Relaxed crystal structures

TiPtGe (F-43m), relaxed in PBE0:
{"group": "F-43m", "cell": {"a": 5.928}, "sites": [["Ti", "4a", 0, 0, 0], ["Ge", "4b", 0.5, 0.5, 0.5], ["Pt", "4c", 0.25, 0.25, 0.25]]}

Ti3Co4Ge3 (Imm2), relaxed in r2SCAN:
{"group": "Imm2", "cell": {"a": 3.977, "b": 11.951, "c": 5.701}, "sites": [["Co", "2a", 0, 0, 0.0099], ["Co", "2a", 0, 0, 0.5], ["Co", "4d", 0, 0.3417, 0.5014], ["Ti", "2b", 0, 0.5, 0.2297], ["Ti", "4d", 0, 0.1748, 0.262], ["Ge", "2b", 0, 0.5, 0.7628], ["Ge", "4d", 0, 0.1696, 0.7468]]}

Ti3Co4Ge3 (Imm2), no spin, relaxed in r2SCAN:
{"group": "Imm2", "cell": {"a": 3.998, "b": 11.962, "c": 5.643}, "sites": [["Co", "2a", 0, 0, 0.0099], ["Co", "2a", 0, 0, 0.502], ["Co", "4d", 0, 0.3418, 0.5028], ["Ti", "2b", 0, 0.5, 0.2325], ["Ti", "4d", 0, 0.1748, 0.2628], ["Ge", "2b", 0, 0.5, 0.7669], ["Ge", "4d", 0, 0.1703, 0.7483]]}

Ba2TiGe2 (Ibam), relaxed in r2SCAN:
{"group": "Ibam", "cell": {"a": 13.522, "b": 7.246, "c": 6.631}, "sites": [["Ti", "4a", 0, 0, 0.25], ["Ge", "8j", 0.1012, 0.1916, 0], ["Ba", "8j", 0.3519, 0.1664, 0]]}
